Relaxed structures: Fm-3m ThO2(110) on F-43m SiGe(110)

3 cells of ThO2(110) on 3 of SiGe(110), with [1-1-2] along [1-1-2]; the film is strained by −1.1% and −1.1% in the plane and +1.1% along its normal. The learned potential PET-MAD placed the film on the substrate, for up to three pairs of terminations. DFT then relaxed up to 6 Å on each side of the interface, with the rest of the substrate held and the rest of the film rigid, and the same atoms of each slab alone.

The interface (36 Ge, 6 H, 60 O, 36 Si and 30 Th atoms), relaxed in r2SCAN+rVV10:
168
Lattice="3.9106 5.5305 0 -7.8213 5.5305 0 0 0 57.6" pbc="T T F"
H 0.014 0.519 6.987
H -1.949 3.64 6.957
H 1.962 3.64 6.957
H -3.897 6.05 6.987
H 0.014 6.05 6.987
H -1.949 9.171 6.957
Si 0.007 1.399 8.194
Ge -1.948 2.748 8.209
Si -3.903 6.929 8.194
Si 0.007 6.929 8.194
Ge -5.858 8.278 8.209
Ge -1.948 8.278 8.209
Si -5.86 4.153 10.128
Si -1.95 4.153 10.128
Si 1.961 4.153 10.128
Ge -7.814 5.533 10.129
Ge -3.903 5.533 10.129
Ge 0.007 5.533 10.129
Si 0.003 1.384 12.082
Ge -1.952 2.767 12.084
Si -3.908 6.914 12.082
Si 0.003 6.914 12.082
Ge -5.862 8.297 12.084
Ge -1.952 8.297 12.084
Ge 0 0 14.037
Si -5.866 4.148 14.037
Si -1.955 4.148 14.037
Si 1.955 4.148 14.037
Ge -3.911 5.53 14.037
Ge 0 5.531 14.037
Si 0 1.383 15.993
Ge -1.955 2.765 15.993
Ge 1.955 2.765 15.993
Si -3.911 6.913 15.993
Si 0 6.913 15.993
Ge -1.955 8.296 15.993
Ge 0 0 17.948
Si -5.866 4.148 17.948
Si -1.955 4.148 17.948
Si 1.955 4.148 17.948
Ge -3.911 5.53 17.948
Ge 0 5.531 17.948
Si 0 1.383 19.903
Ge -1.955 2.765 19.903
Ge 1.955 2.765 19.903
Si -3.911 6.913 19.903
Si 0 6.913 19.903
Ge -1.955 8.296 19.903
Ge 0 0 21.859
Si -5.866 4.148 21.859
Si -1.955 4.148 21.859
Si 1.955 4.148 21.859
Ge -3.911 5.53 21.859
Ge 0 5.531 21.859
Si 0 1.383 23.814
Ge -1.955 2.765 23.814
Ge 1.955 2.765 23.814
Si -3.911 6.913 23.814
Si 0 6.913 23.814
Ge -1.955 8.296 23.814
Si -5.857 4.186 25.727
Ge 0.016 0.034 25.82
Si -1.928 4.152 25.782
Si 1.974 4.161 25.769
Ge 0.018 5.543 25.758
Ge -3.887 5.553 25.8
Si -0.01 6.929 27.696
Ge -1.963 8.317 27.669
Si 0.107 1.393 27.842
Ge -1.924 2.713 27.764
Ge 2.004 2.878 27.776
Si -3.933 6.933 27.775
Si -1.932 4.573 29.222
Si -5.756 4.514 29.274
Ge 0.054 5.707 29.738
Si 1.887 4.127 29.803
Ge 3.874 5.494 29.96
Ge -3.831 5.805 29.951
O 0.285 0.796 31.528
Th 0.788 3.163 32.6
O -3.84 3.496 32.621
Th -5.677 4.872 32.628
O -2.452 8.182 32.65
O -1.096 4.494 32.68
O 1.41 5.401 32.709
Th -0.559 6.779 32.684
O -5.351 7.163 32.849
O -0.498 2.5 34.448
O -3.182 10.123 34.441
Th -2.486 3.994 34.479
Th -3.83 7.697 34.483
O 2.024 3.568 34.606
O -4.442 5.334 34.556
Th 2.621 5.823 34.598
O -1.863 6.318 34.582
O 0.716 7.238 34.609
O -1.204 4.429 36.522
Th -5.768 4.931 36.55
O -5.126 7.219 36.547
O -2.545 8.186 36.525
O 0.068 0.767 36.572
Th 0.735 3.058 36.558
O -3.828 3.546 36.577
O 1.385 5.392 36.559
Th -0.587 6.784 36.57
O -0.566 2.624 38.541
O 2.028 3.542 38.541
Th -2.529 4.005 38.541
O -4.49 5.386 38.541
Th 2.686 5.848 38.541
O -1.869 6.311 38.541
O 0.724 7.229 38.541
Th -3.832 7.691 38.541
O -3.173 9.998 38.541
O 0.073 0.777 40.54
Th 0.73 3.083 40.539
O -3.825 3.546 40.539
O -1.231 4.464 40.54
Th -5.787 4.926 40.539
O 1.39 5.389 40.539
Th -0.573 6.77 40.539
O -5.128 7.233 40.539
O -2.534 8.151 40.54
O -0.566 2.624 42.538
O 2.028 3.542 42.539
Th -2.529 4.005 42.538
O -4.49 5.386 42.539
Th 2.686 5.848 42.538
O -1.869 6.311 42.538
O 0.724 7.229 42.539
Th -3.832 7.691 42.538
O -3.173 9.998 42.538
O 0.073 0.777 44.537
Th 0.73 3.083 44.537
O -3.825 3.546 44.537
O -1.231 4.464 44.537
Th -5.787 4.926 44.537
O 1.39 5.389 44.537
Th -0.573 6.77 44.537
O -5.128 7.233 44.537
O -2.534 8.151 44.537
O -0.567 2.625 46.53
O 2.03 3.543 46.526
Th -2.528 4.005 46.511
O -4.488 5.386 46.526
Th 2.686 5.849 46.511
O -1.87 6.312 46.53
O 0.727 7.23 46.526
Th -3.832 7.692 46.511
O -3.174 9.999 46.53
O 0.053 0.769 48.521
O -3.808 3.553 48.522
O -1.25 4.456 48.521
O 1.406 5.397 48.522
O -5.111 7.24 48.522
O -2.554 8.143 48.521
Th 0.731 3.083 48.637
Th -5.786 4.926 48.637
Th -0.572 6.77 48.637
Th -2.527 4.004 50.34
Th 2.687 5.847 50.34
Th -3.831 7.691 50.34
O -0.641 2.599 50.443
O 2.098 3.569 50.442
O -4.419 5.412 50.442
O -1.944 6.286 50.443
O 0.795 7.256 50.442
O -3.248 9.973 50.443

The strained slab of Fm-3m ThO2(110) alone (60 O and 30 Th atoms), relaxed in r2SCAN+rVV10:
90
Lattice="3.9106 5.5305 0 -7.8213 5.5305 0 0 0 32" pbc="T T F"
O 0.446 1.106 7.08
O -3.594 3.826 7.08
O -0.857 4.794 7.081
O 1.62 5.67 7.08
O -4.897 7.513 7.08
O -2.161 8.481 7.08
Th 1.033 3.388 7.179
Th -5.484 5.231 7.179
Th -0.27 7.075 7.179
Th -2.226 4.31 8.931
Th 2.989 6.153 8.931
Th -3.529 7.997 8.931
O -0.252 2.934 9.014
O 2.318 3.843 9.014
O -4.199 5.686 9.014
O -1.556 6.621 9.014
O 1.015 7.529 9.014
O -2.859 10.308 9.014
O 0.376 1.082 11.009
Th 1.033 3.388 11.037
O -3.524 3.851 11.009
O -0.927 4.769 11.009
Th -5.485 5.231 11.037
O 1.69 5.694 11.009
Th -0.271 7.075 11.037
O -4.828 7.538 11.009
O -2.231 8.456 11.009
O -0.263 2.929 13.001
O 2.33 3.847 13.002
Th -2.226 4.31 13.001
O -4.187 5.691 13.002
Th 2.988 6.153 13.001
O -1.567 6.616 13.001
O 1.027 7.534 13.002
Th -3.53 7.997 13.001
O -2.87 10.303 13.001
O 0.375 1.082 15.001
Th 1.033 3.388 15
O -3.522 3.851 15
O -0.928 4.769 15.001
Th -5.485 5.231 15
O 1.692 5.695 15
Th -0.271 7.075 15
O -4.826 7.538 15
O -2.232 8.456 15.001
O -0.263 2.929 16.998
O 2.33 3.847 16.999
Th -2.226 4.31 16.998
O -4.187 5.691 16.999
Th 2.988 6.153 16.998
O -1.567 6.616 16.998
O 1.027 7.534 16.999
Th -3.53 7.997 16.998
O -2.87 10.303 16.998
O 0.375 1.082 18.998
Th 1.033 3.388 18.997
O -3.522 3.851 18.997
O -0.928 4.769 18.998
Th -5.485 5.231 18.997
O 1.692 5.695 18.997
Th -0.271 7.075 18.997
O -4.826 7.538 18.997
O -2.232 8.456 18.998
O -0.264 2.93 20.99
O 2.333 3.848 20.987
Th -2.225 4.311 20.971
O -4.185 5.692 20.987
Th 2.989 6.154 20.971
O -1.568 6.617 20.99
O 1.029 7.535 20.987
Th -3.529 7.997 20.971
O -2.871 10.304 20.99
O 0.356 1.074 22.981
O -3.505 3.858 22.982
O -0.948 4.761 22.981
O 1.709 5.702 22.982
O -4.809 7.545 22.982
O -2.251 8.448 22.981
Th 1.034 3.388 23.098
Th -5.484 5.231 23.098
Th -0.27 7.075 23.098
Th -2.224 4.309 24.801
Th 2.99 6.152 24.801
Th -3.528 7.996 24.801
O -2.813 2.03 24.903
O -0.338 2.904 24.903
O 2.401 3.874 24.903
O -4.117 5.717 24.903
O -1.642 6.591 24.903
O -2.945 10.278 24.903
